Relaxed structures from a DFT study of Sn at the coincidence interface of Cu(111) with Al-terminated wurtzite AlN(0001)

They can include metastable forms and reference structures, such as a clean host or a free molecule. Learned potentials proposed many of the starting structures, and made any amorphous part.

A slab (Al36Cu90N36Sn), relaxed in r2SCAN with the first 31 atoms held:
163
Lattice="8.849 2.1896 0 -6.3207 6.5687 0 0 0 35.53" pbc="T T F"
Al -0.415 1.694 14.159
Al 2.531 2.423 14.184
Al 5.483 3.157 14.184
Al -2.521 3.886 14.184
Al 0.422 4.619 14.184
Al 3.371 5.346 14.184
Al -4.636 6.073 14.159
Al -1.685 6.801 14.184
Al 1.267 7.539 14.159
N 2.531 8.751 14.692
N -2.099 2.185 14.769
N 0.847 2.913 14.765
N 3.795 3.642 14.85
N 1.684 5.836 14.769
N 4.637 6.56 14.765
N -3.369 7.286 14.769
N -0.42 8.023 14.765
N -1.261 5.102 14.871
Cu 2.531 8.751 16.649
Cu 6.308 2.038 16.653
Cu -1.423 2.163 16.673
Cu 3.805 2.225 16.668
Cu 1.149 2.268 16.653
Cu -0.071 4.347 16.747
Cu 2.562 4.343 16.668
Cu -2.511 4.448 16.747
Cu 5.018 4.36 16.668
Cu 1.365 6.431 16.673
Cu -1.203 6.511 16.747
Cu 3.928 6.621 16.653
Cu -3.726 6.712 16.673
Al 0.844 2.911 6.503
Al 3.795 3.642 6.502
Al -1.262 5.102 6.501
Al 4.637 6.563 6.504
Al -0.417 8.02 6.504
Al 2.531 8.751 6.512
Al 6.746 4.372 6.877
Al 1.688 5.833 6.878
Al -3.369 7.29 6.877
N -0.398 1.691 7.237
N 2.526 2.446 7.23
N 5.466 3.141 7.23
N -2.531 3.906 7.23
N 0.409 4.6 7.23
N 3.394 5.339 7.23
N -4.647 6.059 7.237
N -1.662 6.799 7.23
N 1.261 7.555 7.237
Al -0.396 1.69 9.165
Al 2.526 2.448 9.156
Al 5.464 3.139 9.157
Al -2.532 3.908 9.156
Al 0.408 4.598 9.156
Al 3.396 5.338 9.157
Al -4.649 6.058 9.166
Al -1.66 6.799 9.156
Al 1.26 7.557 9.166
N 6.742 4.373 9.715
N 1.688 5.828 9.715
N -3.366 7.293 9.715
N 0.849 2.914 9.766
N 3.795 3.642 9.761
N -1.262 5.102 9.762
N 4.638 6.558 9.766
N -0.422 8.023 9.766
N 2.531 8.751 9.763
Al 0.849 2.914 11.678
Al 3.795 3.642 11.669
Al 6.743 4.375 11.658
Al -1.261 5.102 11.67
Al 1.686 5.829 11.658
Al 4.638 6.558 11.678
Al -3.365 7.291 11.658
Al -0.422 8.023 11.678
Al 2.531 8.751 11.676
N -0.423 1.702 12.238
N -4.625 6.076 12.238
N 1.264 7.528 12.237
N 2.539 2.424 12.262
N 5.478 3.163 12.262
N -2.521 3.887 12.264
N 0.421 4.618 12.264
N 3.369 5.339 12.262
N -1.684 6.801 12.264
Cu -0.019 1.45 18.686
Cu 5.041 1.443 18.73
Cu 2.501 1.49 18.714
Cu 3.796 3.64 18.737
Cu 6.306 3.593 18.713
Cu 1.272 3.661 18.729
Cu -5.041 5.849 18.687
Cu 2.583 5.836 18.714
Cu 5.078 5.815 18.73
Cu 1.28 7.998 18.686
Cu -1.271 3.617 18.766
Cu -2.538 5.85 18.767
Cu 0.029 5.831 18.766
Cu 1.266 0.714 20.782
Cu -2.525 2.892 20.806
Cu 0.011 2.9 20.799
Cu 2.533 2.909 20.805
Cu 5.057 2.9 20.804
Cu 7.591 2.898 20.781
Cu -3.791 5.089 20.799
Cu -1.258 5.092 20.813
Cu 1.28 5.095 20.804
Cu 3.803 5.091 20.804
Cu -2.531 7.29 20.806
Cu 0.003 7.288 20.798
Cu 2.536 7.285 20.78
Cu 2.531 8.736 22.847
Cu -1.259 2.166 22.856
Cu 1.27 2.165 22.858
Cu 3.792 2.167 22.873
Cu 6.323 2.171 22.858
Cu -2.528 4.354 22.866
Cu 0.006 4.356 22.865
Cu 2.534 4.359 22.871
Cu 5.06 4.354 22.87
Cu -3.792 6.544 22.857
Cu -1.263 6.549 22.867
Cu 1.267 6.55 22.856
Cu 3.792 6.545 22.858
Cu 0.003 1.434 24.92
Cu 2.526 1.43 24.931
Cu 5.059 1.437 24.928
Cu -1.262 3.624 24.927
Cu 1.266 3.624 24.928
Cu 3.794 3.625 24.936
Cu 6.328 3.627 24.932
Cu -5.059 5.815 24.92
Cu -2.529 5.815 24.926
Cu 0.002 5.816 24.926
Cu 2.526 5.82 24.933
Cu 5.055 5.817 24.929
Cu 1.266 8.007 24.92
Cu 1.25 0.693 26.997
Cu -2.531 2.889 26.985
Cu -0.004 2.883 26.982
Cu 2.523 2.883 26.982
Cu 5.063 2.889 26.981
Cu 7.597 2.882 26.997
Cu -3.799 5.085 26.983
Cu -1.266 5.081 26.98
Cu 1.263 5.079 26.984
Cu 3.787 5.085 26.981
Cu -2.531 7.271 26.985
Cu 0.006 7.27 26.982
Cu 2.527 7.285 26.998
Cu -1.287 2.19 29.039
Cu 1.279 2.193 29.04
Cu 3.793 2.161 29.018
Cu 6.279 2.152 29.038
Cu -2.524 4.346 29.018
Cu 2.53 4.341 29.018
Cu 5.05 4.345 29.018
Cu -0.005 4.351 29.018
Cu -3.755 6.537 29.039
Cu -1.269 6.53 29.017
Cu 1.244 6.499 29.039
Cu 3.815 6.5 29.04
Sn 2.527 8.724 29.657

A slab (Al36Cu91N36Sn, net moment 0.1 μB), relaxed in r2SCAN with the first 31 atoms held:
164
Lattice="8.849 2.1896 0 -6.3207 6.5687 0 0 0 35.53" pbc="T T F"
Al -0.415 1.694 14.159
Al 2.531 2.423 14.184
Al 5.483 3.157 14.184
Al -2.521 3.886 14.184
Al 0.422 4.619 14.184
Al 3.371 5.346 14.184
Al -4.636 6.073 14.159
Al -1.685 6.801 14.184
Al 1.267 7.539 14.159
N 2.531 8.751 14.692
N -2.099 2.185 14.769
N 0.847 2.913 14.765
N 3.795 3.642 14.85
N 1.684 5.836 14.769
N 4.637 6.56 14.765
N -3.369 7.286 14.769
N -0.42 8.023 14.765
N -1.261 5.102 14.871
Cu 2.531 8.751 16.649
Cu 6.308 2.038 16.653
Cu -1.423 2.163 16.673
Cu 3.805 2.225 16.668
Cu 1.149 2.268 16.653
Cu -0.071 4.347 16.747
Cu 2.562 4.343 16.668
Cu -2.511 4.448 16.747
Cu 5.018 4.36 16.668
Cu 1.365 6.431 16.673
Cu -1.203 6.511 16.747
Cu 3.928 6.621 16.653
Cu -3.726 6.712 16.673
Sn -0.398 1.705 4.145
Al -0.023 0.136 6.512
Al -1.962 2.153 6.501
Al 0.741 2.814 6.472
Al -0.4 8.031 6.507
Al -4.156 4.428 6.569
Al -1.282 5.039 6.643
Al -3.441 7.27 6.665
Al 3.816 3.63 6.965
Al 1.674 5.856 6.958
N 2.503 2.43 7.193
N 5.524 3.157 7.191
N -2.535 3.837 7.24
N 0.426 4.589 7.194
N 3.402 5.375 7.167
N -1.701 6.793 7.156
N 1.272 7.578 7.205
N -4.686 6.066 7.253
N -0.411 1.708 7.448
Al 5.533 3.155 9.138
Al -2.525 3.863 9.146
Al 0.407 4.579 9.148
Al -1.685 6.804 9.121
Al 1.267 7.585 9.15
Al 2.493 2.411 9.151
Al 3.403 5.377 9.183
Al -4.656 6.076 9.16
Al -0.417 1.699 9.254
N 3.803 3.639 9.662
N -1.265 5.102 9.725
N 1.684 5.837 9.669
N -3.368 7.291 9.728
N -0.428 8.018 9.735
N 0.861 2.928 9.805
N -4.197 4.381 9.759
N 6.729 4.377 9.807
N 2.532 8.74 9.807
Al 3.799 3.638 11.639
Al 1.681 5.833 11.649
Al 0.854 2.92 11.699
Al -4.204 4.375 11.676
Al 6.738 4.378 11.697
Al -1.264 5.103 11.654
Al -3.364 7.289 11.662
Al -0.425 8.021 11.665
Al 2.533 8.746 11.697
N -0.418 1.703 12.25
N 3.369 5.335 12.231
N -4.621 6.075 12.246
N 1.257 7.524 12.235
N 2.549 2.429 12.255
N 5.468 3.155 12.259
N -2.52 3.897 12.272
N 0.418 4.627 12.258
N -1.681 6.799 12.255
Cu 5.04 1.444 18.731
Cu -0.02 1.451 18.685
Cu 2.499 1.49 18.713
Cu 3.795 3.642 18.737
Cu 6.307 3.594 18.712
Cu 1.27 3.663 18.73
Cu 2.58 5.84 18.713
Cu 5.077 5.818 18.73
Cu -5.042 5.851 18.685
Cu 1.279 8 18.685
Cu -1.273 3.618 18.765
Cu 0.029 5.833 18.766
Cu -2.54 5.853 18.766
Cu 1.261 0.717 20.781
Cu -2.529 2.894 20.805
Cu 0.006 2.902 20.798
Cu 2.528 2.91 20.802
Cu 5.055 2.904 20.802
Cu 7.588 2.901 20.78
Cu -3.795 5.093 20.798
Cu -1.262 5.095 20.81
Cu 1.277 5.1 20.805
Cu 3.797 5.096 20.802
Cu -2.535 7.293 20.806
Cu 0.002 7.291 20.798
Cu 2.533 7.289 20.781
Cu 2.525 8.742 22.849
Cu -1.265 2.17 22.857
Cu 1.263 2.171 22.858
Cu 3.789 2.174 22.867
Cu 6.319 2.175 22.858
Cu -2.532 4.36 22.863
Cu 0 4.361 22.863
Cu 2.528 4.362 22.867
Cu 5.053 4.361 22.867
Cu -3.798 6.552 22.857
Cu -1.267 6.553 22.863
Cu 1.263 6.554 22.857
Cu 3.788 6.552 22.858
Cu -0.006 1.444 24.921
Cu 2.522 1.444 24.926
Cu 5.052 1.446 24.926
Cu -1.27 3.634 24.924
Cu 1.259 3.633 24.926
Cu 3.787 3.635 24.932
Cu 6.316 3.635 24.926
Cu -5.064 5.825 24.921
Cu -2.535 5.824 24.923
Cu -0.005 5.824 24.923
Cu 2.522 5.824 24.926
Cu 5.049 5.825 24.926
Cu 1.259 8.014 24.921
Cu 1.255 0.709 26.981
Cu -2.537 2.899 26.982
Cu -0.009 2.898 26.981
Cu 2.519 2.898 26.984
Cu 5.049 2.898 26.984
Cu 7.577 2.898 26.981
Cu -3.803 5.089 26.981
Cu -1.274 5.089 26.98
Cu 1.255 5.088 26.982
Cu 3.783 5.088 26.984
Cu -2.537 7.278 26.982
Cu -0.008 7.278 26.981
Cu 2.519 7.278 26.981
Cu -1.272 2.168 29.023
Cu 1.256 2.167 29.025
Cu 3.785 2.167 29.025
Cu 6.313 2.168 29.024
Cu -2.537 4.358 29.022
Cu -0.009 4.357 29.022
Cu 2.519 4.357 29.025
Cu 5.048 4.358 29.024
Cu -3.801 6.547 29.023
Cu -1.272 6.547 29.023
Cu 1.255 6.547 29.023
Cu 3.783 6.547 29.024
Cu 2.52 8.736 29.024

A slab (Al36Cu91N36, net moment 0.2 μB), relaxed in r2SCAN with the first 31 atoms held:
163
Lattice="8.849 2.1896 0 -6.3207 6.5687 0 0 0 35.53" pbc="T T F"
Al -0.415 1.694 14.159
Al 2.531 2.423 14.184
Al 5.483 3.157 14.184
Al -2.521 3.886 14.184
Al 0.422 4.619 14.184
Al 3.371 5.346 14.184
Al -4.636 6.073 14.159
Al -1.685 6.801 14.184
Al 1.267 7.539 14.159
N 2.531 8.751 14.692
N -2.099 2.185 14.769
N 0.847 2.913 14.765
N 3.795 3.642 14.85
N 1.684 5.836 14.769
N 4.637 6.56 14.765
N -3.369 7.286 14.769
N -0.42 8.023 14.765
N -1.261 5.102 14.871
Cu 2.531 8.751 16.649
Cu 6.308 2.038 16.653
Cu -1.423 2.163 16.673
Cu 3.805 2.225 16.668
Cu 1.149 2.268 16.653
Cu -0.071 4.347 16.747
Cu 2.562 4.343 16.668
Cu -2.511 4.448 16.747
Cu 5.018 4.36 16.668
Cu 1.365 6.431 16.673
Cu -1.203 6.511 16.747
Cu 3.928 6.621 16.653
Cu -3.726 6.712 16.673
Al 0.801 2.871 6.498
Al -4.164 4.42 6.519
Al -0.418 8.022 6.491
Al 0.017 0.039 6.617
Al -2.058 2.192 6.6
Al -1.301 5.086 6.558
Al -3.391 7.251 6.565
Al 3.807 3.625 6.934
Al 1.67 5.846 6.932
N 2.508 2.41 7.2
N 5.515 3.153 7.222
N 0.407 4.594 7.201
N 3.396 5.368 7.185
N -1.68 6.81 7.206
N 1.265 7.57 7.225
N -0.416 1.702 7.304
N -2.534 3.87 7.258
N -4.647 6.065 7.272
Al -1.683 6.806 9.126
Al -0.417 1.699 9.191
Al 2.504 2.4 9.152
Al 5.517 3.148 9.166
Al -2.527 3.884 9.157
Al 0.398 4.589 9.152
Al 3.4 5.371 9.181
Al -4.633 6.074 9.171
Al 1.259 7.571 9.174
N 3.796 3.638 9.682
N -1.265 5.106 9.746
N 1.683 5.831 9.685
N -2.106 2.188 9.772
N 0.85 2.916 9.768
N -4.203 4.375 9.77
N -6.315 6.563 9.77
N -3.361 7.29 9.75
N -0.427 8.018 9.756
Al 3.796 3.638 11.647
Al -2.105 2.188 11.683
Al 0.849 2.915 11.682
Al -4.206 4.372 11.684
Al -1.264 5.105 11.662
Al 1.682 5.83 11.657
Al -6.316 6.562 11.682
Al -3.362 7.289 11.67
Al -0.425 8.02 11.676
N -0.418 1.702 12.243
N 3.368 5.335 12.239
N -4.626 6.075 12.242
N 1.263 7.527 12.23
N 2.543 2.429 12.253
N 5.471 3.16 12.254
N -2.52 3.893 12.269
N 0.42 4.62 12.255
N -1.681 6.799 12.266
Cu 5.04 1.444 18.731
Cu -0.02 1.452 18.685
Cu 2.499 1.49 18.713
Cu 3.795 3.642 18.737
Cu 6.307 3.594 18.712
Cu 1.27 3.663 18.73
Cu 2.58 5.84 18.712
Cu 5.077 5.818 18.73
Cu -5.042 5.851 18.685
Cu 1.279 8 18.685
Cu -1.272 3.618 18.765
Cu 0.029 5.833 18.766
Cu -2.54 5.853 18.765
Cu 1.261 0.717 20.781
Cu -2.529 2.895 20.805
Cu 0.006 2.903 20.798
Cu 2.528 2.91 20.802
Cu 5.055 2.904 20.802
Cu 7.588 2.902 20.78
Cu -3.796 5.094 20.798
Cu -1.262 5.096 20.809
Cu 1.277 5.1 20.805
Cu 3.797 5.097 20.802
Cu -2.536 7.294 20.806
Cu 0.002 7.292 20.798
Cu 2.533 7.289 20.781
Cu 2.525 8.742 22.849
Cu -1.265 2.171 22.857
Cu 1.263 2.171 22.858
Cu 3.789 2.175 22.867
Cu 6.319 2.175 22.858
Cu -2.532 4.361 22.863
Cu 0 4.362 22.863
Cu 2.528 4.362 22.867
Cu 5.053 4.362 22.867
Cu -3.798 6.552 22.857
Cu -1.268 6.554 22.863
Cu 1.263 6.555 22.857
Cu 3.787 6.553 22.858
Cu -0.006 1.445 24.921
Cu 2.522 1.445 24.925
Cu 5.052 1.446 24.926
Cu -1.27 3.635 24.924
Cu 1.259 3.634 24.926
Cu 3.787 3.635 24.932
Cu 6.315 3.636 24.926
Cu -5.064 5.825 24.921
Cu -2.535 5.825 24.923
Cu -0.005 5.825 24.923
Cu 2.522 5.825 24.926
Cu 5.049 5.826 24.926
Cu 1.259 8.015 24.921
Cu 1.255 0.71 26.981
Cu -2.537 2.9 26.982
Cu -0.009 2.899 26.981
Cu 2.519 2.899 26.984
Cu 5.049 2.899 26.984
Cu 7.577 2.899 26.981
Cu -3.803 5.09 26.981
Cu -1.274 5.09 26.98
Cu 1.254 5.089 26.981
Cu 3.783 5.089 26.984
Cu -2.537 7.279 26.982
Cu -0.008 7.279 26.981
Cu 2.518 7.279 26.981
Cu -1.272 2.169 29.023
Cu 1.256 2.168 29.024
Cu 3.784 2.168 29.025
Cu 6.313 2.169 29.024
Cu -2.537 4.359 29.022
Cu -0.009 4.358 29.022
Cu 2.519 4.358 29.025
Cu 5.048 4.359 29.024
Cu -3.801 6.548 29.023
Cu -1.272 6.548 29.022
Cu 1.255 6.548 29.023
Cu 3.783 6.548 29.024
Cu 2.52 8.737 29.024
